Relaxed surfaces of Pb3Hf5Si8O32 (P-4m2)

Miller indices refer to the conventional cell with roughly a = 6.6 Å, c = 12.1 Å. A slab's termination, or an adsorbate's site, needn't be the most stable one. Unless it was free, the lattice is the bulk crystal's, which may come from another functional.

A (100) slab (10 Hf, 64 O, 6 Pb and 16 Si atoms), relaxed in r2SCAN+rVV10 with the first 40 atoms held:
96
Lattice="6.6085 0 0 0 12.0756 0 0 0 27.3849" pbc="T T F"
Pb 0 0 12.026
O 2.104 0.464 12.026
O 4.504 0.464 12.026
Si 3.304 1.57 12.026
Si 0 3.075 12.026
O 1.219 4.143 12.026
O 5.39 4.143 12.026
Hf 3.304 4.553 12.026
Hf 0 6.038 12.026
O 2.085 6.442 12.026
O 4.524 6.442 12.026
Si 3.304 7.517 12.026
Si 0 9.001 12.026
O 1.207 10.092 12.026
O 5.401 10.092 12.026
Pb 3.304 10.55 12.026
O 0 1.984 13.234
O 3.304 2.646 13.243
O 0 7.933 13.245
O 3.304 8.558 13.276
O 3.304 4.966 14.108
O 0 5.633 14.111
O 0 11.612 14.13
O 3.304 10.943 14.157
Si 3.304 0 15.331
O 2.131 1.133 15.331
O 4.477 1.133 15.331
Pb 0 1.526 15.331
Hf 3.304 3.068 15.331
O 1.25 3.518 15.331
O 5.358 3.518 15.331
Si 0 4.558 15.331
Si 3.304 6.038 15.331
O 2.082 7.11 15.331
O 4.526 7.11 15.331
Hf 0 7.523 15.331
Hf 3.304 9.008 15.331
O 1.216 9.429 15.331
O 5.392 9.429 15.331
Si 0 10.505 15.331
O 3.304 10.793 7.55
O 0 11.693 7.479
O 3.304 4.797 7.559
O 0 5.797 7.56
O 2.165 1.152 8.574
O 4.444 1.152 8.574
O 1.217 3.466 8.601
O 5.391 3.466 8.601
Si 0 4.584 8.616
Si 3.304 6.005 8.619
O 2.115 7.148 8.604
O 4.493 7.148 8.604
O 1.191 9.391 8.604
O 5.418 9.391 8.604
Si 0 10.531 8.619
Si 3.304 12.017 8.586
Pb 0 1.43 8.702
Hf 3.304 3.127 8.782
Hf 0 7.456 8.783
Hf 3.304 9.077 8.776
O 3.304 10.981 9.903
O 0 11.545 9.931
O 3.304 5.018 9.963
O 0 5.57 9.96
O 0 1.983 10.807
O 3.304 2.659 10.811
O 0 7.914 10.812
O 3.304 8.571 10.775
O 3.304 4.946 16.545
O 0 5.654 16.543
O 3.304 10.948 16.518
O 0 11.605 16.549
O 0 2.044 17.42
O 3.304 2.587 17.399
O 0 8.005 17.406
O 3.304 8.485 17.352
Hf 3.304 4.487 18.564
Hf 0 6.093 18.567
Pb 3.304 10.474 18.635
Pb 0 0.087 18.653
Si 3.304 1.61 18.744
Si 0 3.042 18.738
O 1.189 4.178 18.745
O 5.419 4.178 18.745
O 2.114 6.398 18.728
O 4.494 6.398 18.728
Si 3.304 7.535 18.697
O 2.139 0.427 18.776
O 4.469 0.427 18.776
Si 0 8.964 18.763
O 1.167 10.143 18.813
O 5.441 10.143 18.813
O 3.304 2.818 19.798
O 0 7.746 19.807
O 3.304 8.683 19.847
O 0 1.887 19.881

A (112) slab (15 Hf, 96 O, 9 Pb and 24 Si atoms), relaxed in r2SCAN+rVV10 with the first 86 atoms held:
144
Lattice="9.3458 0 0 0 15.2697 0 0 0 30.5688" pbc="T T F"
O 1.476 9.686 12.041
O 0.862 1.081 12.067
O 5.527 8.781 12.128
O 3.197 2.641 12.497
Si 2.336 4.018 12.476
Pb 7.009 4.053 12.503
O 3.185 5.412 12.482
Hf 2.336 11.72 12.528
Si 7.009 11.724 12.531
O 7.872 13.102 12.507
O 7.893 10.361 12.594
O 0.83 7.078 12.938
O 5.537 14.643 12.928
O 6.161 6.146 13.049
O 1.474 13.742 13.002
O 8.484 0.026 13.43
Si 0 1.398 13.403
Hf 4.673 1.404 13.407
O 8.492 2.783 13.395
O 3.811 10.493 13.443
O 3.819 7.736 13.478
Hf 0 9.116 13.467
Si 4.673 9.121 13.471
O 1.488 4.373 13.824
O 5.502 3.441 13.935
O 0.864 11.146 13.945
O 6.147 12.047 13.871
O 3.22 0.158 14.28
Si 2.336 14.064 14.342
Hf 7.009 14.069 14.346
O 7.858 5.107 14.392
Pb 2.336 6.466 14.371
Si 7.009 6.501 14.398
O 7.869 7.879 14.376
O 3.199 12.687 14.366
O 0.854 1.738 14.745
O 6.149 0.833 14.832
O 5.535 9.438 14.806
O 1.452 8.583 14.891
O 3.843 2.426 15.247
Pb 0 3.83 15.284
Si 4.673 3.83 15.284
O 3.843 5.233 15.322
O 8.482 10.088 15.312
Si 0 11.464 15.284
Hf 4.673 11.464 15.284
O 8.482 12.841 15.257
O 6.149 6.826 15.736
O 1.452 14.346 15.678
O 0.854 5.921 15.823
O 5.535 13.49 15.763
Pb 2.336 1.193 16.198
Si 7.009 1.158 16.171
O 7.858 2.552 16.177
Si 2.336 8.864 16.227
Hf 7.009 8.86 16.223
O 3.199 10.242 16.202
O 7.869 15.05 16.193
O 3.22 7.501 16.289
O 5.502 4.218 16.634
O 0.864 11.783 16.624
O 1.488 3.286 16.745
O 6.147 10.882 16.698
O 8.484 7.633 17.139
O 3.811 12.436 17.126
Hf 0 13.813 17.102
Si 4.673 13.808 17.098
O 3.819 15.193 17.091
O 8.492 4.876 17.174
Si 0 6.261 17.166
Hf 4.673 6.256 17.162
O 6.161 1.513 17.519
O 0.83 0.581 17.63
O 5.537 8.286 17.64
O 1.474 9.187 17.566
Hf 2.336 11.209 18.041
Si 7.009 11.204 18.038
O 7.893 12.568 17.975
O 3.185 2.247 18.087
Si 2.336 3.641 18.093
Pb 7.009 3.606 18.066
O 3.197 5.019 18.071
O 7.872 9.827 18.062
O 5.527 14.148 18.441
O 0.862 6.578 18.501
O 1.476 13.243 18.528
O 1.163 14.144 7.872
O 1.027 12.696 8.162
O 2.782 0.984 8.857
O 3.45 13.485 8.909
Si 2.357 14.684 8.922
O 0.848 9.912 9.273
O 9.035 10.808 9.446
Si 0.228 12.394 9.582
O 8.535 13.543 9.947
Hf 4.555 12.266 10.015
O 1.31 7.002 10.187
O 2.409 8.027 10.22
O 5.616 13.973 10.282
O 1.617 14.843 10.392
Si 1.94 9.585 10.51
O 3.188 10.686 10.477
Pb 7.043 9.256 10.56
Hf 2.327 1.651 10.774
O 1.673 3.539 11.022
O 1.058 12.336 11.005
O 8.691 5.512 11.206
O 6.097 11.514 11.169
O 4.064 0.631 11.476
Pb 4.699 6.682 11.453
Si 0.162 6.81 11.461
Si 4.778 14.43 11.539
O 8.668 8.226 11.58
O 3.761 13.096 11.669
Hf 0.059 14.255 11.667
Hf 0.059 8.674 18.902
O 3.761 9.833 18.899
Si 4.778 8.499 19.029
O 8.668 14.703 18.989
Si 0.162 0.849 19.108
Pb 4.699 0.977 19.115
O 4.064 7.028 19.093
O 8.691 2.147 19.363
O 6.097 11.415 19.4
O 1.673 4.12 19.547
O 1.058 10.592 19.564
Hf 2.327 6.008 19.794
Pb 7.043 13.673 20.009
O 3.188 12.243 20.092
Si 1.94 13.344 20.059
O 1.617 8.086 20.177
O 5.616 8.956 20.286
O 2.409 14.902 20.349
O 1.31 0.657 20.381
O 8.535 9.386 20.621
Hf 4.555 10.663 20.554
Si 0.228 10.534 20.986
O 9.035 12.121 21.123
O 0.848 13.017 21.296
Si 2.357 8.245 21.647
O 2.782 6.675 21.711
O 3.45 9.444 21.66
O 1.027 10.232 22.407
O 1.163 8.785 22.696

A (110) slab (15 Hf, 96 O, 9 Pb and 24 Si atoms), relaxed in r2SCAN+rVV10 with the first 48 atoms held:
144
Lattice="9.3458 0 0 0 12.0756 0 0 0 28.4304" pbc="T T F"
O 3.843 1.133 12.208
O 0.854 1.984 12.183
O 8.484 4.143 12.175
O 5.537 4.966 12.173
O 3.809 7.11 12.173
O 0.862 7.933 12.175
O 8.492 10.092 12.183
O 5.502 10.943 12.208
Pb 0 0 13.037
Si 4.673 0 13.037
Si 0 3.075 13.037
Hf 4.673 3.068 13.037
Hf 0 6.038 13.037
Si 4.673 6.038 13.037
Si 0 9.001 13.037
Hf 4.673 9.008 13.037
O 5.502 1.133 13.867
O 8.492 1.984 13.891
O 0.862 4.143 13.899
O 3.809 4.966 13.901
O 5.537 7.11 13.901
O 8.484 7.933 13.899
O 0.854 10.092 13.891
O 3.843 10.943 13.867
O 1.488 0.464 14.525
O 3.197 2.646 14.513
O 6.125 3.518 14.49
O 7.872 5.633 14.511
O 1.474 6.442 14.511
O 3.22 8.558 14.49
O 6.149 9.429 14.513
O 7.858 11.612 14.525
Pb 7.009 1.526 15.374
Si 2.336 1.57 15.374
Hf 2.336 4.553 15.374
Si 7.009 4.558 15.374
Si 2.336 7.517 15.374
Hf 7.009 7.523 15.374
Pb 2.336 10.55 15.374
Si 7.009 10.505 15.374
O 3.185 0.464 16.222
O 1.476 2.646 16.234
O 6.147 5.633 16.236
O 3.199 6.442 16.236
O 7.869 9.429 16.234
O 6.161 11.612 16.222
O 7.893 3.518 16.257
O 1.452 8.558 16.257
O 5.354 1.836 7.337
O 3.991 10.24 7.337
O 4.086 4.394 7.417
O 0.576 4.718 7.437
O 8.77 7.358 7.437
O 5.26 7.682 7.417
O 8.696 1.306 7.465
O 0.65 10.77 7.465
Si 0 0 8.215
Si 4.666 3.088 8.215
Si 0 6.038 8.232
Si 4.68 8.988 8.215
Pb 4.673 0 8.267
Hf 9.326 3.047 8.485
Hf 4.673 6.038 8.502
Hf 0.02 9.028 8.485
O 3.661 2.06 9.048
O 5.685 10.016 9.048
O 0.931 1.08 9.134
O 8.414 10.996 9.134
O 5.618 4.04 9.201
O 8.361 5.065 9.186
O 0.985 7.01 9.186
O 3.727 8.036 9.201
O 6.09 0.5 9.838
O 1.407 3.532 9.846
O 7.939 8.543 9.846
O 3.256 11.576 9.838
O 7.876 2.65 9.872
O 3.216 5.629 9.875
O 6.13 6.447 9.875
O 1.47 9.426 9.872
Pb 2.361 1.503 10.677
Si 6.977 1.561 10.7
Si 2.326 4.549 10.72
Hf 7.01 4.55 10.707
Hf 2.336 7.526 10.707
Si 7.02 7.526 10.72
Si 2.369 10.514 10.7
Pb 6.984 10.573 10.677
O 7.837 0.465 11.541
O 1.508 11.61 11.541
O 6.148 2.639 11.578
O 3.224 3.504 11.57
O 1.482 5.622 11.587
O 7.863 6.453 11.587
O 6.122 8.572 11.57
O 3.198 9.436 11.578
O 3.81 4.129 16.834
O 0.854 4.967 16.805
O 8.492 7.109 16.805
O 5.536 7.946 16.834
O 8.528 1.126 16.881
O 5.521 1.97 16.887
O 3.825 10.106 16.887
O 0.817 10.95 16.881
Si 0 0 17.725
Hf 0.016 3.06 17.708
Si 4.638 3.057 17.717
Si 0 6.038 17.657
Hf 4.673 6.038 17.699
Si 4.708 9.019 17.717
Hf 9.33 9.016 17.708
Pb 4.673 0 17.75
O 0.869 1.117 18.548
O 5.537 4.145 18.539
O 8.436 4.985 18.503
O 0.91 7.09 18.503
O 3.809 7.93 18.539
O 8.477 10.958 18.548
O 3.752 2.001 18.579
O 5.594 10.075 18.579
O 7.953 2.576 19.202
O 1.307 3.667 19.187
O 3.305 5.536 19.23
O 6.041 6.539 19.23
O 8.039 8.409 19.187
O 1.393 9.5 19.202
O 6.029 0.541 19.353
O 3.316 11.534 19.353
Hf 7.01 4.561 19.897
Hf 2.336 7.515 19.897
Pb 2.309 1.459 20.111
Si 2.279 4.575 20.139
Si 7.067 7.5 20.139
Pb 7.036 10.617 20.111
Si 7.016 1.611 20.183
Si 2.33 10.464 20.183
O 7.746 0.374 21.037
O 6.406 2.903 20.978
O 2.885 3.293 21.047
O 1.712 5.874 20.962
O 7.634 6.201 20.962
O 6.461 8.782 21.047
O 2.939 9.172 20.978
O 1.599 11.701 21.037

A (100) slab (15 Hf, 96 O, 9 Pb and 24 Si atoms), relaxed in r2SCAN+rVV10 with the first 56 atoms held:
144
Lattice="6.6085 0 0 0 12.0756 0 0 0 33.9934" pbc="T T F"
O 0 1.984 13.234
O 3.304 2.646 13.243
O 0 7.933 13.245
O 3.304 8.558 13.276
O 3.304 4.966 14.108
O 0 5.633 14.111
O 0 11.612 14.13
O 3.304 10.943 14.157
Si 3.304 0 15.331
O 2.131 1.133 15.331
O 4.477 1.133 15.331
Pb 0 1.526 15.331
Hf 3.304 3.068 15.331
O 1.25 3.518 15.331
O 5.358 3.518 15.331
Si 0 4.558 15.331
Si 3.304 6.038 15.331
O 2.082 7.11 15.331
O 4.526 7.11 15.331
Hf 0 7.523 15.331
Hf 3.304 9.008 15.331
O 1.216 9.429 15.331
O 5.392 9.429 15.331
Si 0 10.505 15.331
O 3.304 10.943 16.504
O 0 11.612 16.531
O 3.304 4.966 16.553
O 0 5.633 16.55
O 0 1.984 17.428
O 3.304 2.646 17.418
O 0 7.933 17.416
O 3.304 8.558 17.385
Pb 0 0 18.635
O 2.104 0.464 18.635
O 4.504 0.464 18.635
Si 3.304 1.57 18.635
Si 0 3.075 18.635
O 1.219 4.143 18.635
O 5.39 4.143 18.635
Hf 3.304 4.553 18.635
Hf 0 6.038 18.635
O 2.085 6.442 18.635
O 4.524 6.442 18.635
Si 3.304 7.517 18.635
Si 0 9.001 18.635
O 1.207 10.092 18.635
O 5.401 10.092 18.635
Pb 3.304 10.55 18.635
O 0 1.984 19.842
O 3.304 2.646 19.851
O 0 7.933 19.853
O 3.304 8.558 19.885
O 3.304 4.966 20.717
O 0 5.633 20.719
O 0 11.612 20.739
O 3.304 10.943 20.766
O 0 11.688 7.472
O 3.304 4.797 7.565
O 0 5.797 7.563
O 3.304 10.79 7.552
O 2.164 1.151 8.571
O 4.444 1.151 8.571
O 1.217 3.462 8.596
O 5.392 3.462 8.596
Si 0 4.581 8.615
Si 3.304 6.005 8.624
O 2.115 7.147 8.609
O 4.493 7.147 8.609
O 1.191 9.387 8.601
O 5.417 9.387 8.601
Si 0 10.525 8.611
Si 3.304 12.016 8.584
Pb 0 1.43 8.685
Hf 3.304 3.125 8.787
Hf 0 7.455 8.791
Hf 3.304 9.073 8.782
O 3.304 10.987 9.905
O 0 11.54 9.921
O 3.304 5.02 9.968
O 0 5.558 9.963
O 0 1.968 10.795
O 3.304 2.66 10.811
O 0 7.908 10.815
O 3.304 8.58 10.777
O 2.099 0.478 12.029
O 4.509 0.478 12.029
Si 3.304 1.574 12.03
Si 0 3.055 12.011
O 1.222 4.126 12.029
O 5.387 4.126 12.029
Hf 3.304 4.568 12.032
Hf 0 6.012 12.032
O 2.081 6.455 12.027
O 4.527 6.455 12.027
Si 3.304 7.526 12.028
Si 0 8.998 12.031
O 1.213 10.078 12.028
O 5.396 10.078 12.028
Pb 3.304 10.58 12.029
Pb 0 12.06 12.009
O 2.127 1.119 21.928
O 4.482 1.119 21.928
Hf 3.304 3.041 21.929
O 1.253 3.529 21.942
O 5.355 3.529 21.942
Si 0 4.561 21.932
Si 3.304 6.037 21.929
O 2.076 7.098 21.93
O 4.533 7.098 21.93
Hf 0 7.554 21.935
Hf 3.304 9.001 21.942
O 1.219 9.446 21.935
O 5.389 9.446 21.935
Si 3.304 12.066 21.946
Pb 0 1.534 21.954
Si 0 10.522 21.954
O 3.304 4.943 23.147
O 0 5.662 23.147
O 3.304 10.944 23.134
O 0 11.614 23.171
O 0 2.043 24.037
O 3.304 2.575 24.001
O 0 8.02 24.013
O 3.304 8.481 23.958
Hf 3.304 4.489 25.16
Hf 0 6.091 25.165
Pb 0 0.088 25.279
O 2.114 6.397 25.332
O 4.494 6.397 25.332
Si 3.304 7.532 25.302
Pb 3.304 10.474 25.251
O 2.14 0.427 25.391
O 4.469 0.427 25.391
Si 3.304 1.61 25.353
Si 0 3.047 25.351
O 1.189 4.18 25.352
O 5.419 4.18 25.352
Si 0 8.964 25.377
O 1.167 10.145 25.433
O 5.442 10.145 25.433
O 3.304 2.823 26.401
O 0 7.742 26.414
O 0 1.893 26.497
O 3.304 8.679 26.453
